Relaxed surfaces of N3Hf4Ge2 (P-3m1)

Miller indices refer to the conventional cell with roughly a = 3.2 Å, c = 13.7 Å. A slab's termination, or an adsorbate's site, needn't be the most stable one. Unless it was free, the lattice is the bulk crystal's, which may come from another functional.

A (0001) slab (2 Ge, 4 Hf and 3 N atoms), relaxed in RPBE:
9
Lattice="3.2271 0 0 -1.6135 2.7947 0 0 0 27.3433" pbc="T T F"
Ge 1.614 0.932 7.394
Hf 0 0 9.751
N 0 1.863 11.036
Hf 1.614 0.932 12.309
N 0 0 13.672
Hf 0 1.863 15.034
N 1.614 0.932 16.308
Hf 0 0 17.593
Ge 0 1.863 19.949

A (0001) slab with H added as an adsorbate (8 Ge, 1 H, 16 Hf and 12 N atoms), relaxed in RPBE with the first 20 atoms held:
37
Lattice="6.4541 0 0 -3.2271 5.5894 0 0 0 27.3433" pbc="T T F"
Ge 1.614 0.932 6.144
Ge 4.841 0.932 6.144
Ge 0 3.726 6.144
Ge 3.227 3.726 6.144
Hf 0 0 8.501
Hf 3.227 0 8.501
Hf -1.614 2.795 8.501
Hf 1.614 2.795 8.501
N 0 1.863 9.786
N 3.227 1.863 9.786
N -1.614 4.658 9.786
N 1.614 4.658 9.786
Hf 1.614 0.932 11.059
Hf 4.841 0.932 11.059
Hf 0 3.726 11.059
Hf 3.227 3.726 11.059
N 0 0 12.422
N 3.227 0 12.422
N -1.614 2.795 12.422
N 1.614 2.795 12.422
Hf 0 1.863 13.788
Hf 3.227 1.858 13.785
Hf -1.609 4.66 13.785
Hf 1.609 4.66 13.785
N 3.227 3.726 15.042
N 1.605 0.937 15.059
N 4.849 0.937 15.059
N 0 3.716 15.059
Hf 3.227 0 16.304
Hf 1.63 2.804 16.362
Hf 4.825 2.804 16.362
Hf 3.227 5.571 16.362
Ge 0 1.863 18.484
Ge 3.227 1.826 18.666
Ge -1.581 4.677 18.666
Ge 1.581 4.677 18.666
H 0 1.863 20.026

A (0001) slab with H added as an adsorbate (8 Ge, 1 H, 16 Hf and 12 N atoms), relaxed in RPBE with the first 20 atoms held:
37
Lattice="6.4541 0 0 -3.2271 5.5894 0 0 0 27.3433" pbc="T T F"
Ge 1.614 0.932 6.144
Ge 4.841 0.932 6.144
Ge 0 3.726 6.144
Ge 3.227 3.726 6.144
Hf 0 0 8.501
Hf 3.227 0 8.501
Hf -1.614 2.795 8.501
Hf 1.614 2.795 8.501
N 0 1.863 9.786
N 3.227 1.863 9.786
N -1.614 4.658 9.786
N 1.614 4.658 9.786
Hf 1.614 0.932 11.059
Hf 4.841 0.932 11.059
Hf 0 3.726 11.059
Hf 3.227 3.726 11.059
N 0 0 12.422
N 3.227 0 12.422
N -1.614 2.795 12.422
N 1.614 2.795 12.422
Hf 0 1.862 13.784
Hf 3.227 1.863 13.784
Hf -1.615 4.658 13.784
Hf 1.615 4.658 13.784
N 1.593 0.92 15.051
N 4.861 0.92 15.051
N 0 3.726 15.055
N 3.227 3.75 15.051
Hf 3.227 0.005 16.333
Hf 1.618 2.792 16.333
Hf 4.836 2.792 16.333
Hf 0 0 16.435
H 0 0 18.427
Ge 3.227 1.863 18.73
Ge 0 2.043 18.702
Ge -1.457 4.568 18.702
Ge 1.457 4.568 18.702

A (0001) slab (8 Ge, 16 Hf and 12 N atoms), relaxed in RPBE with the first 20 atoms held:
36
Lattice="6.4541 0 0 -3.2271 5.5894 0 0 0 27.3433" pbc="T T F"
Ge 1.614 0.932 6.144
Ge 4.841 0.932 6.144
Ge 0 3.726 6.144
Ge 3.227 3.726 6.144
Hf 0 0 8.501
Hf 3.227 0 8.501
Hf -1.614 2.795 8.501
Hf 1.614 2.795 8.501
N 0 1.863 9.786
N 3.227 1.863 9.786
N -1.614 4.658 9.786
N 1.614 4.658 9.786
Hf 1.614 0.932 11.059
Hf 4.841 0.932 11.059
Hf 0 3.726 11.059
Hf 3.227 3.726 11.059
N 0 0 12.422
N 3.227 0 12.422
N -1.614 2.795 12.422
N 1.614 2.795 12.422
Hf 0 1.863 13.796
Hf 3.227 1.868 13.788
Hf -1.618 4.655 13.788
Hf 1.618 4.655 13.788
N 1.601 0.939 15.055
N 4.854 0.939 15.055
N 0 3.711 15.055
N 3.227 3.726 15.065
Hf 3.227 0 16.281
Hf 1.615 2.795 16.367
Hf 4.839 2.795 16.367
Hf 3.227 5.588 16.367
Ge 3.227 1.726 18.673
Ge 0 1.863 18.707
Ge -1.494 4.727 18.673
Ge 1.494 4.727 18.673

A (0001) slab with OH added as an adsorbate (8 Ge, 1 H, 16 Hf, 12 N and 1 O atoms), relaxed in RPBE with the first 20 atoms held:
38
Lattice="6.4541 0 0 -3.2271 5.5894 0 0 0 27.3433" pbc="T T F"
Ge 1.614 0.932 6.144
Ge 4.841 0.932 6.144
Ge 0 3.726 6.144
Ge 3.227 3.726 6.144
Hf 0 0 8.501
Hf 3.227 0 8.501
Hf -1.614 2.795 8.501
Hf 1.614 2.795 8.501
N 0 1.863 9.786
N 3.227 1.863 9.786
N -1.614 4.658 9.786
N 1.614 4.658 9.786
Hf 1.614 0.932 11.059
Hf 4.841 0.932 11.059
Hf 0 3.726 11.059
Hf 3.227 3.726 11.059
N 0 0 12.422
N 3.227 0 12.422
N -1.614 2.795 12.422
N 1.614 2.795 12.422
Hf -0.003 1.865 13.787
Hf 3.229 1.852 13.783
Hf -1.602 4.662 13.784
Hf 1.603 4.664 13.783
N 3.231 3.725 15.024
N 1.624 0.925 15.055
N 4.833 0.936 15.063
N -0.008 3.731 15.063
Hf 1.631 2.805 16.325
Hf 3.228 5.569 16.329
Hf 4.822 2.806 16.372
Hf 0.006 5.587 16.38
Ge 0.021 1.858 18.445
Ge 3.174 1.966 18.689
Ge 1.739 4.58 18.686
Ge -1.725 4.651 18.69
O -0.101 1.922 20.255
H 0.666 1.461 20.644
